Relaxed point defects in GeNb2O6 (Cc)

Each is one defect in a periodic cell, named by the atoms that it adds and removes. Nearby atoms may have rearranged, and its site needn't be the most stable one. Unless it was free, the lattice is the bulk crystal's, which may come from another functional.

N in place of one O atom (Ge8NNb16O47, charge -1), loosely relaxed in r2SCAN:
72
Lattice="8.478 2.4384 -5.499 8.3818 2.4384 5.6491 8.4299 -7.3153 0.075" pbc="T T T"
O 9.62 2.068 -4.883
Nb 11.253 1.258 -4.505
Ge 16.778 -3.953 -4.232
Nb 14.026 -1.185 -3.697
O 12.173 -2.108 -3.517
O 15.699 -5.2 -3.273
O 15.757 -0.369 -3.176
O 10.854 0.233 -3.004
O 6.086 -0.246 -2.438
O 14.525 2.201 -2.353
O 14.542 -2.662 -2.345
O 9.611 -2.093 -2.081
O 18.031 -4.532 -2.033
Nb 11.237 -6.139 -1.751
O 13.222 -5.212 -1.834
O 21.639 -2.768 -1.759
O 13.224 -0.334 -1.824
Nb 11.244 -1.263 -1.714
Nb 19.664 -3.7 -1.635
Ge 8.306 -3.385 -1.606
Ge 16.744 -0.951 -1.506
Ge 8.549 1.502 -1.127
Nb 5.568 -1.236 -0.992
Nb 14.013 -3.689 -0.917
Nb 14.011 1.196 -0.9
O 3.711 -0.329 -0.796
O 12.146 -2.777 -0.729
O 20.574 -0.317 -0.652
O 12.145 2.11 -0.739
O 7.296 -2.068 -0.462
O 15.743 0.376 -0.392
O 15.705 -4.463 -0.332
O 10.833 -5.106 -0.238
O 19.227 -2.647 -0.167
O 10.832 -0.248 -0.227
O 19.251 2.2 -0.134
O 6.078 -4.647 0.373
O 14.498 -2.199 0.429
O 6.088 0.237 0.364
O 14.502 2.658 0.435
N 9.52 2.033 0.584
O 9.58 -2.802 0.704
O 18.008 -0.354 0.779
O 4.766 -2.102 0.89
O 13.217 0.32 0.947
O 13.19 -4.545 0.961
O 21.595 -2.115 1.016
Nb 11.212 -3.631 1.059
Nb 19.65 -1.168 1.128
Nb 11.17 1.305 1.057
Ge 8.29 -1.504 1.187
Ge 16.756 -3.933 1.337
Ge 16.724 0.947 1.276
Nb 5.546 1.25 1.804
Nb 13.967 -1.19 1.865
Nb 14.023 3.715 1.886
O 3.684 0.332 1.982
O 12.118 -2.115 2.057
O 12.088 2.785 2.073
O 15.706 -0.366 2.396
O 7.251 2.068 2.353
O 10.793 -4.655 2.557
O 19.22 -2.193 2.633
O 10.77 0.225 2.582
O 14.485 -2.66 3.232
O 9.563 -2.108 3.507
O 17.979 -4.524 3.566
Nb 11.174 -1.226 3.832
O 13.172 -0.328 3.751
Ge 8.244 1.512 4.026
Nb 13.948 -3.681 4.662
O 15.677 -4.48 5.165

N in place of one O atom (Ge8NNb16O47, charge +1), loosely relaxed in r2SCAN:
72
Lattice="8.478 2.4384 -5.499 8.3818 2.4384 5.6491 8.4299 -7.3153 0.075" pbc="T T T"
O 9.464 1.916 -5.28
Nb 11.278 1.238 -4.504
Ge 16.841 -4.002 -4.118
Nb 14.009 -1.208 -3.694
O 12.142 -2.113 -3.521
O 15.731 -0.383 -3.183
O 7.333 2.027 -3.229
O 10.812 0.228 -3.046
O 14.537 -2.69 -2.365
O 6.109 -0.245 -2.439
O 14.449 2.104 -2.397
O 9.623 2.716 -2.242
O 9.593 -2.088 -2.063
O 13.244 -5.207 -1.823
O 21.622 -2.81 -1.751
O 13.196 -0.377 -1.822
Nb 11.43 -6.05 -1.662
Nb 11.245 -1.305 -1.703
Nb 19.66 -3.723 -1.646
Ge 8.325 -3.399 -1.567
Ge 16.75 -0.95 -1.515
Ge 8.334 1.46 -1.524
Nb 5.599 -1.237 -0.983
Nb 14.082 -3.657 -0.86
Nb 13.996 1.149 -0.921
O 3.707 -0.343 -0.839
O 12.133 -2.808 -0.723
O 20.542 -0.349 -0.673
O 12.152 2.093 -0.74
O 7.29 -2.101 -0.455
O 15.73 -4.547 -0.374
O 15.738 0.36 -0.398
O 10.846 -5.172 -0.167
O 19.232 -2.71 -0.153
O 10.846 -0.243 -0.221
O 19.225 2.165 -0.151
O 6.017 -4.615 0.338
O 14.507 -2.188 0.434
O 6.085 0.201 0.371
O 14.571 2.684 0.37
O 9.62 2.089 0.6
O 9.59 -2.851 0.696
O 17.989 -0.404 0.769
O 4.666 -2.105 0.88
O 13.244 -4.552 0.996
O 21.617 -2.123 1.032
O 13.205 0.34 0.97
Nb 11.243 -3.615 1.1
Nb 11.231 1.26 1.061
Ge 8.307 -1.531 1.201
Nb 19.628 -1.201 1.151
Ge 16.736 0.922 1.266
Ge 16.805 -4.029 1.452
Nb 14.003 3.655 1.815
Nb 13.989 -1.166 1.899
O 3.655 0.313 1.928
Nb 5.641 1.246 1.852
O 12.16 2.769 2.022
O 12.116 -2.098 2.056
O 15.705 -0.381 2.408
O 10.806 -4.652 2.587
O 10.757 0.276 2.576
N 7.403 1.901 2.568
O 19.25 -2.168 2.675
O 14.471 -2.696 3.217
O 18.082 -4.387 3.396
O 9.548 -2.081 3.469
O 13.166 -0.338 3.743
Nb 11.167 -1.219 3.824
Ge 8.355 2.066 4.16
Nb 13.841 -3.662 4.638
O 15.63 -4.392 5.316

N in place of one O atom (Ge8NNb16O47, charge +3), loosely relaxed in r2SCAN:
72
Lattice="8.478 2.4384 -5.499 8.3818 2.4384 5.6491 8.4299 -7.3153 0.075" pbc="T T T"
Nb 11.259 1.203 -4.563
Ge 16.86 -3.911 -4.06
Nb 14.01 -1.178 -3.688
O 12.142 -2.085 -3.516
O 15.724 -0.385 -3.17
O 7.331 2.094 -3.196
O 10.789 0.251 -3.058
O 6.119 -0.224 -2.455
O 14.464 2.101 -2.424
O 14.528 -2.695 -2.329
O 9.62 2.74 -2.34
O 9.608 -2.076 -2.056
O 13.241 -5.205 -1.775
O 13.2 -0.358 -1.82
Nb 11.41 -6.032 -1.684
O 21.575 -2.799 -1.726
Nb 11.25 -1.261 -1.714
Ge 8.41 1.44 -1.655
Nb 19.653 -3.711 -1.582
Ge 8.362 -3.368 -1.454
Ge 16.756 -0.94 -1.458
Nb 5.594 -1.239 -1.015
O 3.688 -0.336 -0.87
Nb 14.031 1.165 -0.937
Nb 14.018 -3.618 -0.83
O 12.171 2.109 -0.757
O 12.181 -2.793 -0.715
O 20.513 -0.333 -0.671
O 7.271 -2.058 -0.435
O 15.753 0.395 -0.386
O 10.831 -5.15 -0.195
O 10.866 -0.254 -0.202
O 19.2 2.15 -0.155
O 15.805 -4.471 -0.12
O 19.191 -2.685 -0.129
O 1.01 -0.47 0.107
O 5.991 -4.603 0.347
O 6.039 0.263 0.341
O 14.543 -2.154 0.444
O 14.559 2.712 0.375
O 9.764 2.102 0.451
O 9.56 -2.85 0.662
O 17.964 -0.391 0.769
O 4.651 -2.081 0.867
O 13.199 -4.533 1.014
O 21.596 -2.106 1.042
O 13.224 0.346 0.982
Nb 11.214 -3.611 1.127
Nb 11.415 1.182 1.109
Nb 19.616 -1.156 1.167
Ge 8.31 -1.528 1.264
Ge 16.73 0.935 1.319
Ge 16.773 -4.745 1.397
Nb 5.456 1.184 1.816
Nb 14.012 3.682 1.818
Nb 14.043 -1.217 1.95
O 3.634 0.32 1.911
O 12.166 2.782 2.03
O 12.094 -2.08 2.055
O 15.702 -0.376 2.438
O 10.784 -4.65 2.597
O 10.719 0.326 2.588
N 7.357 1.819 2.628
O 19.269 -2.131 2.69
O 17.97 -4.277 3.216
O 14.472 -2.724 3.218
O 9.537 -2.074 3.429
O 13.143 -0.323 3.732
Nb 11.155 -1.24 3.81
Ge 8.357 2.186 4.186
Nb 13.807 -3.66 4.671
O 15.589 -4.375 5.329

N in place of one O atom (Ge8NNb16O47, atomic moments summing to 0.7 μB), loosely relaxed in r2SCAN:
72
Lattice="8.478 2.4384 -5.499 8.3818 2.4384 5.6491 8.4299 -7.3153 0.075" pbc="T T T"
O 9.628 2.098 -4.847
Nb 11.255 1.276 -4.507
Ge 16.765 -3.919 -4.289
Nb 14.02 -1.189 -3.713
O 12.17 -2.112 -3.511
O 7.326 2.065 -3.252
O 15.753 -0.372 -3.179
O 10.834 0.223 -3.018
O 6.111 -0.232 -2.434
O 14.516 2.185 -2.364
O 14.538 -2.668 -2.341
O 9.609 -2.094 -2.059
O 18.032 -4.541 -2.005
O 13.229 -5.208 -1.828
O 13.219 -0.344 -1.824
Nb 11.241 -6.129 -1.717
O 21.621 -2.776 -1.742
Nb 11.231 -1.248 -1.733
Nb 19.656 -3.708 -1.638
Ge 8.308 -3.387 -1.587
Ge 8.315 1.468 -1.635
Ge 16.739 -0.947 -1.524
Nb 5.578 -1.234 -0.989
Nb 13.972 -3.67 -0.919
Nb 14.002 1.186 -0.927
O 3.706 -0.329 -0.801
O 12.155 -2.762 -0.724
O 12.153 2.106 -0.724
O 20.579 -0.334 -0.646
O 7.297 -2.08 -0.467
O 15.741 -4.513 -0.399
O 15.732 0.368 -0.392
O 10.815 -5.1 -0.23
O 10.826 -0.228 -0.224
O 19.235 -2.667 -0.148
O 19.245 2.206 -0.147
O 6.077 0.218 0.342
O 6.072 -4.66 0.369
O 14.517 2.66 0.432
O 14.546 -2.236 0.469
O 9.577 -2.799 0.709
O 9.625 2.113 0.671
O 18.003 -0.363 0.796
O 13.179 -4.55 0.948
O 4.762 -2.11 0.883
O 21.626 -2.113 1.032
O 13.192 0.325 0.965
Nb 11.208 -3.617 1.082
Nb 19.639 -1.182 1.134
Nb 11.25 1.239 1.076
Ge 8.284 -1.5 1.189
Ge 16.636 -4.175 1.25
Ge 16.715 0.947 1.255
Nb 5.551 1.255 1.792
Nb 13.988 -1.199 1.883
Nb 13.98 3.68 1.858
O 3.662 0.316 2.006
O 12.121 -2.112 2.059
O 12.133 2.761 2.059
O 15.707 -0.367 2.396
N 7.265 2.062 2.362
O 10.784 -4.651 2.567
O 19.236 -2.207 2.633
O 10.792 0.23 2.559
O 14.482 -2.641 3.25
O 9.568 -2.094 3.506
O 18.004 -4.53 3.57
O 13.16 -0.323 3.744
Nb 11.196 -1.261 3.868
Ge 8.242 1.52 3.972
Nb 13.96 -3.708 4.655
O 15.682 -4.5 5.222

N in place of one O atom (Ge8NNb16O47, charge +2, atomic moments summing to 0.7 μB), loosely relaxed in r2SCAN:
72
Lattice="8.478 2.4384 -5.499 8.3818 2.4384 5.6491 8.4299 -7.3153 0.075" pbc="T T T"
Nb 11.267 1.228 -4.524
Ge 16.859 -3.971 -4.084
Nb 14.007 -1.188 -3.696
O 12.142 -2.099 -3.517
O 15.724 -0.382 -3.174
O 7.325 2.064 -3.2
O 10.805 0.241 -3.049
O 14.531 -2.689 -2.35
O 6.11 -0.235 -2.447
O 14.469 2.123 -2.398
O 9.618 2.728 -2.292
O 9.601 -2.08 -2.064
O 13.248 -5.202 -1.799
O 13.197 -0.36 -1.822
Nb 11.421 -6.042 -1.662
O 21.595 -2.8 -1.74
Nb 11.249 -1.28 -1.705
Nb 19.655 -3.716 -1.613
Ge 8.362 1.456 -1.563
Ge 8.354 -3.379 -1.485
Ge 16.751 -0.94 -1.477
Nb 5.593 -1.244 -1.004
Nb 14.041 -3.631 -0.857
Nb 14.01 1.162 -0.925
O 3.697 -0.34 -0.85
O 12.159 2.105 -0.751
O 12.158 -2.794 -0.717
O 20.525 -0.341 -0.668
O 7.28 -2.074 -0.44
O 15.738 0.378 -0.385
O 15.757 -4.527 -0.264
O 10.845 -5.157 -0.173
O 10.852 -0.243 -0.211
O 19.215 2.162 -0.151
O 19.206 -2.699 -0.14
O 0.986 -0.505 0.177
O 6.005 -4.606 0.34
O 14.535 -2.181 0.444
O 6.051 0.233 0.353
O 14.565 2.7 0.376
O 9.666 2.092 0.526
O 9.568 -2.851 0.664
O 17.973 -0.4 0.767
O 4.658 -2.091 0.874
O 13.218 -4.541 1.007
O 21.603 -2.113 1.036
O 13.198 0.346 0.974
Nb 11.226 -3.606 1.119
Nb 11.303 1.231 1.088
Ge 8.309 -1.525 1.244
Nb 19.621 -1.181 1.163
Ge 16.734 0.926 1.306
Ge 16.75 -4.327 1.39
Nb 5.553 1.218 1.827
Nb 14.007 3.674 1.818
Nb 14.014 -1.178 1.914
O 3.652 0.319 1.922
O 12.163 2.776 2.026
O 12.099 -2.085 2.054
O 15.696 -0.376 2.423
O 10.79 -4.648 2.592
O 10.743 0.3 2.585
N 7.391 1.889 2.563
O 19.258 -2.152 2.684
O 14.455 -2.702 3.213
O 18.052 -4.338 3.339
O 9.54 -2.076 3.447
O 13.151 -0.333 3.738
Nb 11.162 -1.234 3.827
Ge 8.356 2.126 4.165
Nb 13.827 -3.659 4.649
O 15.606 -4.391 5.316
